Relaxed crystal structures

RbAgScF6 (Imma), relaxed in r2SCAN+rVV10:
{"group": "Imma", "cell": {"a": 7.902, "b": 7.231, "c": 10.735}, "sites": [["Rb", "4e", 0, 0.25, 0.5935], ["Ag", "4a", 0, 0, 0], ["Sc", "4c", 0.25, 0.25, 0.25], ["F", "4e", 0, 0.25, 0.9109], ["F", "4e", 0, 0.25, 0.2686], ["F", "16j", 0.2398, 0.0545, 0.1185]]}

Rb2FeScO4 (Pc), relaxed in r2SCAN+rVV10:
{"group": "Pn", "cell": {"a": 5.834, "b": 5.892, "c": 8.35, "beta": 90.15}, "sites": [["Rb", "2a", 0.5, 0.2173, 0.125], ["Rb", "2a", 0.0017, 0.272, 0.8793], ["Fe", "2a", 0.0172, 0.7909, 0.1272], ["Sc", "2a", 0.5167, 0.7084, 0.8774], ["O", "2a", 0.326, 0.7674, 0.0674], ["O", "2a", 0.8403, 0.731, 0.9443], ["O", "2a", 0.9609, 0.0901, 0.1931], ["O", "2a", 0.9613, 0.6045, 0.3046]]}

RbAgScF6 (I-4m2), relaxed in r2SCAN+rVV10:
{"group": "I-4m2", "cell": {"a": 5.839, "c": 8.867}, "sites": [["Rb", "2a", 0, 0, 0], ["Ag", "2c", 0, 0.5, 0.25], ["Sc", "2d", 0, 0.5, 0.75], ["F", "4f", 0, 0.5, 0.5271], ["F", "8h", 0.2542, 0.7542, 0.25]]}

RbScCl3 (Imma), relaxed in r2SCAN+rVV10:
{"group": "Imma", "cell": {"a": 7.185, "b": 10.15, "c": 7.208}, "sites": [["Rb", "4e", 0, 0.25, 0.4992], ["Sc", "4a", 0, 0, 0], ["Cl", "4e", 0, 0.25, 0.0205], ["Cl", "8g", 0.25, 0.5102, 0.25]]}

RbScI3 (Pnma), relaxed in r2SCAN+rVV10:
{"group": "Pnma", "cell": {"a": 8.469, "b": 11.615, "c": 7.81}, "sites": [["Rb", "4c", 0.0849, 0.25, 0.9536], ["Sc", "4b", 0, 0, 0.5], ["I", "4c", 0.4928, 0.25, 0.0904], ["I", "8d", 0.3059, 0.0375, 0.6866]]}

RbMn3ScTe5 (P21), relaxed in r2SCAN+rVV10:
{"group": "P2_1", "cell": {"a": 4.318, "b": 17.51, "c": 8.281, "beta": 104.36}, "sites": [["Rb", "2a", 0.0641, 0, 0.1197], ["Mn", "2a", 0.1242, 0.6672, 0.3625], ["Mn", "2a", 0.3368, 0.007, 0.6898], ["Mn", "2a", 0.4366, 0.7233, 0.8595], ["Sc", "2a", 0.1982, 0.3478, 0.4053], ["Te", "2a", 0.1511, 0.1863, 0.3244], ["Te", "2a", 0.1884, 0.8226, 0.3601], ["Te", "2a", 0.2544, 0.5133, 0.5073], ["Te", "2a", 0.4344, 0.8772, 0.8656], ["Te", "2a", 0.4653, 0.1395, 0.8573]]}

RbMn2ScTe4 (Fmm2), relaxed in r2SCAN+rVV10:
{"group": "Fmm2", "cell": {"a": 9.027, "b": 9.33, "c": 17.077}, "sites": [["Rb", "4a", 0, 0, 0.255], ["Sc", "4a", 0, 0, 0.0001], ["Mn", "8b", 0.25, 0.25, 0.004], ["Te", "8d", 0.257, 0, 0.0898], ["Te", "8c", 0, 0.2466, 0.9123]]}

RbMn2ScTe4 (Cmme), relaxed in r2SCAN+rVV10:
{"group": "Cmme", "cell": {"a": 9.144, "b": 9.127, "c": 14.342}, "sites": [["Rb", "4e", 0.25, 0.25, 0], ["Sc", "4g", 0, 0.25, 0.2625], ["Mn", "8l", 0.25, 0, 0.2567], ["Te", "8m", 0, 0.0026, 0.1464], ["Te", "8n", 0.2591, 0.25, 0.3587]]}

RbMn2ScS4 (Cmme), relaxed in r2SCAN+rVV10:
{"group": "Cmme", "cell": {"a": 8.446, "b": 8.524, "c": 12.311}, "sites": [["Rb", "4e", 0.25, 0.25, 0], ["Sc", "4g", 0, 0.25, 0.2733], ["Mn", "8l", 0.25, 0, 0.2635], ["S", "8m", 0, 0.0151, 0.159], ["S", "8n", 0.2606, 0.25, 0.3498]]}

RbScVF6 (Imma), relaxed in r2SCAN+rVV10:
{"group": "Imma", "cell": {"a": 7.637, "b": 7.313, "c": 10.564}, "sites": [["Rb", "4e", 0, 0.25, 0.6496], ["V", "4a", 0, 0, 0], ["Sc", "4c", 0.25, 0.25, 0.25], ["F", "4e", 0, 0.25, 0.9155], ["F", "4e", 0, 0.25, 0.3147], ["F", "16j", 0.2019, 0.0511, 0.1257]]}
